Relaxed crystal structures

Zr5C4O (R-3m), relaxed in r2SCAN:
{"group": "R-3m", "cell": {"a": 3.325, "c": 40.586}, "sites": [["Zr", "3a", 0, 0, 0], ["Zr", "6c", 0, 0, 0.2024], ["Zr", "6c", 0, 0, 0.3992], ["C", "6c", 0, 0, 0.1021], ["C", "6c", 0, 0, 0.2996], ["O", "3b", 0, 0, 0.5]]}
